Relaxed structures from a DFT study of a neutral As atom on Ge's site in clean Ge(001)-2×1, strained by −3.0% in its plane

They can include metastable forms and reference structures, such as a clean host or a free molecule. Learned potentials proposed many of the starting structures, and made any amorphous part.

A slab (AsGe111H16), relaxed in r2SCAN+rVV10 with the first 32 atoms held:
128
Lattice="10.975 0 0 0 10.975 0 0 0 32.5" pbc="T T F"
H 3.304 0.56 6
H 8.791 0.56 6
H 4.928 2.184 6
H 10.415 2.184 6
H 0.56 3.304 6
H 6.047 3.304 6
H 2.184 4.928 6
H 7.671 4.928 6
H 3.304 6.047 6
H 8.791 6.047 6
H 4.928 7.671 6
H 10.415 7.671 6
H 0.56 8.791 6
H 6.047 8.791 6
H 2.184 10.415 6
H 7.671 10.415 6
Ge 4.116 1.372 7.026
Ge 9.603 1.372 7.026
Ge 1.372 4.116 7.026
Ge 6.859 4.116 7.026
Ge 4.116 6.859 7.026
Ge 9.603 6.859 7.026
Ge 1.372 9.603 7.026
Ge 6.859 9.603 7.026
Ge 0 0 8.47
Ge 5.487 0 8.47
Ge 2.744 2.744 8.47
Ge 8.231 2.744 8.47
Ge 0 5.487 8.47
Ge 5.487 5.487 8.47
Ge 2.744 8.231 8.47
Ge 8.231 8.231 8.47
Ge 1.372 1.371 9.905
Ge 6.863 1.373 9.914
Ge 4.116 4.116 9.906
Ge 9.603 4.112 9.907
Ge 1.373 6.862 9.914
Ge 6.859 6.859 9.9
Ge 4.113 9.602 9.907
Ge 9.603 9.603 9.911
Ge 10.974 2.741 11.345
Ge 8.238 5.504 11.342
Ge 5.504 8.238 11.342
Ge 2.741 10.973 11.345
Ge 8.233 0.001 11.357
Ge 5.47 2.737 11.355
Ge 2.737 5.47 11.355
Ge 0.001 8.233 11.357
Ge 4.109 1.358 12.8
Ge 9.605 1.379 12.796
Ge 1.358 4.108 12.8
Ge 6.893 4.092 12.778
Ge 4.093 6.892 12.779
Ge 9.608 6.854 12.799
Ge 1.379 9.605 12.796
Ge 6.855 9.607 12.799
Ge 0.004 0.003 14.245
Ge 2.728 2.727 14.232
As 5.489 5.489 14.24
Ge 10.969 5.481 14.247
Ge 8.224 8.223 14.229
Ge 5.481 10.969 14.247
Ge 8.248 2.747 14.271
Ge 2.747 8.248 14.271
Ge 1.368 1.367 15.721
Ge 6.861 1.362 15.676
Ge 4.087 4.087 15.703
Ge 9.617 4.117 15.721
Ge 1.363 6.86 15.676
Ge 6.881 6.879 15.742
Ge 4.119 9.615 15.721
Ge 9.599 9.598 15.676
Ge 5.505 2.737 17.119
Ge 2.737 5.505 17.119
Ge 10.971 8.232 17.114
Ge 8.233 10.969 17.113
Ge 2.738 -0.001 17.178
Ge 0.001 2.737 17.177
Ge 8.233 5.464 17.18
Ge 5.466 8.231 17.18
Ge 9.576 1.348 18.592
Ge 4.127 1.399 18.59
Ge 1.399 4.126 18.59
Ge 6.838 4.086 18.607
Ge 4.087 6.837 18.607
Ge 9.615 6.887 18.588
Ge 1.349 9.575 18.593
Ge 6.889 9.614 18.588
Ge 5.504 0.014 20.019
Ge 0.016 5.502 20.02
Ge 5.465 5.464 20.039
Ge 10.951 10.951 20.03
Ge 8.187 2.689 20.053
Ge 2.788 2.788 20.052
Ge 2.69 8.185 20.054
Ge 8.273 8.272 20.052
Ge 1.374 1.376 21.394
Ge 9.596 4.106 21.394
Ge 6.864 6.865 21.402
Ge 4.105 9.597 21.394
Ge 6.832 1.34 21.572
Ge 4.134 4.134 21.581
Ge 1.341 6.83 21.573
Ge 9.624 9.622 21.576
Ge 10.97 2.738 22.816
Ge 8.227 5.48 22.818
Ge 5.481 8.23 22.818
Ge 2.738 10.972 22.814
Ge 5.483 2.734 23.052
Ge 2.735 5.483 23.054
Ge 10.969 8.224 23.054
Ge 8.225 10.968 23.053
Ge 3.963 1.406 24.418
Ge 9.557 1.512 24.418
Ge 1.408 3.961 24.421
Ge 7 4.065 24.417
Ge 9.453 6.893 24.421
Ge 4.068 7.002 24.418
Ge 6.898 9.45 24.423
Ge 1.515 9.556 24.416
Ge 0.68 0.678 25.225
Ge 10.281 4.79 25.222
Ge 6.166 6.165 25.22
Ge 4.8 10.285 25.228
Ge 2.348 2.344 26.081
Ge 8.613 3.124 26.08
Ge 7.833 7.829 26.081
Ge 3.13 8.618 26.079

A slab (AsGe111H16), relaxed in r2SCAN+rVV10 with the first 32 atoms held:
128
Lattice="10.975 0 0 0 10.975 0 0 0 32.5" pbc="T T F"
H 3.304 0.56 6
H 8.791 0.56 6
H 4.928 2.184 6
H 10.415 2.184 6
H 0.56 3.304 6
H 6.047 3.304 6
H 2.184 4.928 6
H 7.671 4.928 6
H 3.304 6.047 6
H 8.791 6.047 6
H 4.928 7.671 6
H 10.415 7.671 6
H 0.56 8.791 6
H 6.047 8.791 6
H 2.184 10.415 6
H 7.671 10.415 6
Ge 4.116 1.372 7.026
Ge 9.603 1.372 7.026
Ge 1.372 4.116 7.026
Ge 6.859 4.116 7.026
Ge 4.116 6.859 7.026
Ge 9.603 6.859 7.026
Ge 1.372 9.603 7.026
Ge 6.859 9.603 7.026
Ge 0 0 8.47
Ge 5.487 0 8.47
Ge 2.744 2.744 8.47
Ge 8.231 2.744 8.47
Ge 0 5.487 8.47
Ge 5.487 5.487 8.47
Ge 2.744 8.231 8.47
Ge 8.231 8.231 8.47
Ge 1.372 1.372 9.905
Ge 6.863 1.372 9.914
Ge 4.116 4.116 9.906
Ge 9.602 4.112 9.907
Ge 1.373 6.863 9.914
Ge 6.859 6.859 9.9
Ge 4.113 9.602 9.907
Ge 9.604 9.603 9.911
Ge 2.742 -0.001 11.345
Ge -0.001 2.742 11.344
Ge 8.238 5.504 11.343
Ge 5.505 8.238 11.343
Ge 8.234 0.002 11.358
Ge 5.471 2.737 11.355
Ge 2.737 5.471 11.355
Ge 0.002 8.234 11.358
Ge 4.111 1.357 12.8
Ge 9.608 1.379 12.796
Ge 1.357 4.11 12.799
Ge 6.892 4.092 12.778
Ge 4.093 6.891 12.779
Ge 9.609 6.855 12.8
Ge 1.38 9.607 12.796
Ge 6.856 9.608 12.8
Ge 0.015 0.014 14.248
Ge 2.737 2.737 14.228
As 5.502 5.501 14.244
Ge 10.965 5.477 14.25
Ge 8.234 8.233 14.229
Ge 5.478 10.965 14.25
Ge 8.244 2.743 14.268
Ge 2.744 8.244 14.268
Ge 1.381 1.379 15.722
Ge 6.86 1.361 15.676
Ge 4.096 4.095 15.699
Ge 9.611 4.112 15.722
Ge 1.362 6.859 15.676
Ge 6.894 6.892 15.747
Ge 4.114 9.61 15.722
Ge 9.607 9.606 15.676
Ge 8.239 0 17.113
Ge 5.511 2.744 17.117
Ge 2.745 5.511 17.117
Ge 0.001 8.238 17.114
Ge 2.745 0.005 17.178
Ge 0.007 2.743 17.178
Ge 8.24 5.47 17.184
Ge 5.472 8.238 17.183
Ge 9.59 1.346 18.593
Ge 4.141 1.399 18.589
Ge 1.401 4.139 18.589
Ge 6.838 4.098 18.607
Ge 4.1 6.836 18.607
Ge 9.63 6.886 18.591
Ge 1.349 9.587 18.593
Ge 6.889 9.629 18.589
Ge 5.54 0.051 20.041
Ge 8.221 2.722 20.032
Ge 2.771 2.77 20.032
Ge 0.053 5.537 20.042
Ge 2.724 8.219 20.034
Ge 8.255 8.255 20.032
Ge 5.446 5.445 20.06
Ge 10.934 10.933 20.052
Ge 1.37 1.37 21.395
Ge 9.618 4.127 21.392
Ge 6.857 6.86 21.4
Ge 4.127 9.619 21.392
Ge 6.886 1.395 21.575
Ge 4.096 4.096 21.583
Ge 1.396 6.886 21.577
Ge 9.586 9.584 21.577
Ge 2.75 0.008 22.816
Ge 0.006 2.749 22.816
Ge 8.241 5.494 22.814
Ge 5.492 8.242 22.818
Ge 8.236 0.003 23.054
Ge 5.494 2.746 23.055
Ge 2.746 5.494 23.057
Ge 0.005 8.235 23.057
Ge 4.163 1.229 24.422
Ge 9.757 1.333 24.419
Ge 1.229 4.159 24.421
Ge 6.827 4.267 24.415
Ge 9.65 6.716 24.422
Ge 4.268 6.824 24.42
Ge 6.718 9.648 24.422
Ge 1.339 9.755 24.418
Ge 2.062 2.059 25.228
Ge 8.924 3.432 25.225
Ge 7.553 7.551 25.23
Ge 3.44 8.926 25.225
Ge 0.395 0.391 26.081
Ge 10.589 5.099 26.083
Ge 5.886 5.881 26.076
Ge 5.107 10.592 26.084
